Relaxed surfaces of Ag2HgSiTe2Se2 (C2)

Miller indices refer to the conventional cell with roughly a = 13.7 Å, b = 6.2 Å, c = 6.1 Å, beta = 115.9°. A slab's termination, or an adsorbate's site, needn't be the most stable one. Unless it was free, the lattice is the bulk crystal's, which may come from another functional.

A (100) slab (6 Ag, 3 Hg, 6 Se, 3 Si and 6 Te atoms), relaxed in r2SCAN+rVV10:
24
Lattice="6.0241 0 0 0 6.0564 0 0 0 32.4564" pbc="T T F"
Ag 0.043 0.231 8.382
Te 4.038 4.676 8.49
Se 1.93 1.747 8.769
Hg 5.997 3.386 10.072
Si 2.985 0.275 10.155
Se 4.508 1.379 11.456
Te 1.704 4.831 11.771
Ag 3.203 2.877 13.121
Ag 5.65 5.866 13.266
Te 1.07 1.809 14.587
Se 4.346 4.451 14.954
Hg 2.838 0.427 16.228
Si 5.85 3.307 16.228
Se 1.331 4.451 17.502
Te 4.607 1.809 17.87
Ag 0.027 5.866 19.19
Ag 2.474 2.877 19.335
Te 3.972 4.831 20.685
Se 1.169 1.379 21.001
Si 2.691 0.275 22.301
Hg 5.704 3.386 22.384
Se 3.747 1.747 23.687
Te 1.639 4.676 23.967
Ag 5.634 0.231 24.074

A (100) slab (6 Ag, 3 Hg, 6 Se, 3 Si and 6 Te atoms), relaxed in r2SCAN+rVV10:
24
Lattice="6.0241 0 0 0 6.0564 0 0 0 32.6804" pbc="T T F"
Ag 0.045 0.114 8.506
Te 1.669 2.129 8.576
Se 4.59 4.259 8.93
Hg 3.221 0.355 10.174
Si 0.151 3.31 10.281
Se 1.555 4.57 11.579
Te 5.008 1.729 11.891
Ag 2.834 2.857 13.13
Ag 0.348 5.863 13.483
Te 4.197 4.8 14.728
Se 1.592 1.521 15.024
Si 3.012 0.323 16.34
Hg 0 3.45 16.34
Se 4.432 1.521 17.657
Te 1.827 4.8 17.952
Ag 5.676 5.863 19.198
Ag 3.19 2.857 19.55
Te 1.016 1.729 20.79
Se 4.469 4.57 21.102
Si 5.873 3.31 22.399
Hg 2.804 0.355 22.506
Se 1.434 4.259 23.75
Te 4.355 2.129 24.104
Ag 5.979 0.114 24.174

A (001) slab (12 Ag, 6 Hg, 12 Se, 6 Si and 12 Te atoms), relaxed in r2SCAN+rVV10 with the first 22 atoms held:
48
Lattice="7.3419 0 0 -2.3458 11.0345 0 0 0 30.7642" pbc="T T F"
Te 0.783 0.97 11.708
Te 3.281 6.487 11.708
Hg 3.378 1.263 12.655
Hg 5.876 6.781 12.655
Te 0.027 4.636 13.602
Te 2.525 10.154 13.602
Ag 0.092 0.152 14.247
Ag 2.59 5.669 14.247
Se 3.74 3.305 14.593
Se -1.104 8.823 14.593
Si 5.851 3.625 15.382
Si 1.007 9.143 15.382
Se -0.339 1.828 16.172
Se 2.159 7.345 16.172
Ag 2.197 2.523 16.517
Ag 4.695 8.04 16.517
Te 5.61 5.433 17.163
Te 0.766 10.95 17.163
Hg 5.707 0.209 18.109
Hg 0.863 5.726 18.109
Te 2.356 3.582 19.056
Te 4.854 9.099 19.056
Te -0.115 10.824 7.76
Te 4.912 5.351 7.937
Hg 4.197 7.839 8.376
Se 1.486 4.246 8.998
Ag 3.962 1.11 9.221
Se 3.804 10.158 9.187
Ag -0.187 6.192 9.405
Si -1.268 10.273 9.845
Si 3.476 4.642 9.958
Se 4.735 2.907 10.785
Se -0.257 8.393 10.752
Ag 0.013 3.616 11.02
Ag 2.282 9.09 11.042
Ag 4.904 4.647 19.734
Ag 0.102 10.158 19.741
Se 6.118 2.26 19.988
Se 1.191 7.744 20.039
Si 3.349 7.92 20.791
Si 0.835 2.783 20.932
Ag 4.871 0.618 21.446
Ag -0.352 6.147 21.391
Se 2.18 0.947 21.629
Se 4.4 6.194 21.734
Hg -2.103 10.63 22.408
Te 0.623 4.117 22.924
Te 2.958 9.401 22.896

A (20-1) slab (12 Ag, 6 Hg, 12 Se, 6 Si and 12 Te atoms), relaxed in r2SCAN+rVV10 with the first 22 atoms held:
48
Lattice="7.483 0 0 -2.5812 11.0767 0 0 0 30.3944" pbc="T T F"
Se 0.974 4.549 11.77
Se 3.425 10.087 11.77
Hg 5.948 3.462 12.531
Hg 0.916 9 12.531
Se 2.615 0.511 13.293
Se 5.066 6.05 13.293
Ag 0.068 0.163 13.591
Ag 2.519 5.701 13.591
Te 5.955 1.995 14.892
Te 0.923 7.534 14.892
Si 3.498 1.391 15.197
Si -1.534 6.929 15.197
Te 2.293 3.616 15.503
Te 4.744 9.154 15.503
Ag -0.136 3.564 16.803
Ag 2.315 9.103 16.803
Se 3.441 0.145 17.101
Se 5.892 5.684 17.101
Hg 3.383 4.596 17.863
Hg -1.649 10.135 17.863
Se 0.05 1.646 18.624
Se 2.501 7.185 18.624
Se 0.263 5.094 7.808
Se 2.314 10.735 7.993
Hg 3.009 8.408 8.497
Ag 5.787 4.058 8.884
Te 0.684 1.148 9.026
Ag -0.053 10.3 9.053
Te 3.522 5.996 9.384
Si 0.98 5.722 9.795
Si 5.992 0.378 9.922
Te -0.281 7.916 10.309
Te 4.499 2.374 10.44
Ag 4.528 7.772 11.306
Ag 1.701 2.069 11.377
Ag 5.105 0.792 19.024
Ag 0.028 6.52 19.046
Te 3.368 2.915 20.057
Te -1.544 8.565 20.135
Si 3.431 8.244 20.469
Si 0.922 2.336 20.613
Te -0.521 4.47 20.924
Te 2.489 10.368 21.298
Ag -0.173 10.553 21.443
Ag 4.284 4.858 21.613
Hg 1.438 5.866 21.946
Se 0.897 1.251 22.495
Se 3.523 7.093 22.54

A (110) slab (12 Ag, 6 Hg, 12 Se, 6 Si and 12 Te atoms), relaxed in r2SCAN+rVV10 with the first 24 atoms held:
48
Lattice="7.3419 0 0 -2.684 11.1115 0 0 0 30.6509" pbc="T T F"
Se 2.651 0.556 11.395
Se 4.98 6.111 11.395
Hg 6.276 3.901 12.617
Hg 1.263 9.457 12.617
Te 1.529 4.775 13.085
Te 3.858 10.331 13.085
Ag 2.22 2.127 13.406
Ag 4.549 7.683 13.406
Te 4.783 2.565 14.542
Te -0.23 8.12 14.542
Si 6.301 0.625 15.197
Si 1.288 6.18 15.197
Se 1.07 1.339 15.661
Se 3.399 6.895 15.661
Ag 4.942 4.857 16.064
Ag -0.071 10.413 16.064
Se 0.136 5.064 16.812
Se 2.465 10.62 16.812
Hg 1.432 2.854 18.034
Hg 3.761 8.41 18.034
Te 4.027 3.728 18.502
Te -0.986 9.284 18.502
Ag 4.719 1.08 18.823
Ag -0.294 6.635 18.823
Te 4.154 0.521 7.527
Te -0.968 5.955 7.53
Hg -0.852 10.43 8.02
Ag 1.773 9.224 8.648
Te 2.628 3.708 8.702
Ag -0.05 3.836 8.914
Te 4.526 8.994 9.068
Si -1.191 7.053 9.673
Si 3.788 1.802 9.785
Se 5.953 2.236 10.41
Ag 2.47 5.654 10.536
Se 0.874 7.753 10.467
Ag 0.177 0.163 10.574
Te 0.038 1.515 20.029
Te 2.279 7.12 19.971
Si 3.912 5.244 20.546
Si -1.227 10.563 20.693
Se 1.089 10.924 21.016
Ag 0.315 4.009 21.119
Se -1.403 5.925 21.176
Ag 3.236 9.113 21.451
Hg 3.365 2.099 21.835
Se 2.703 4.413 22.361
Se -2.018 9.845 22.606
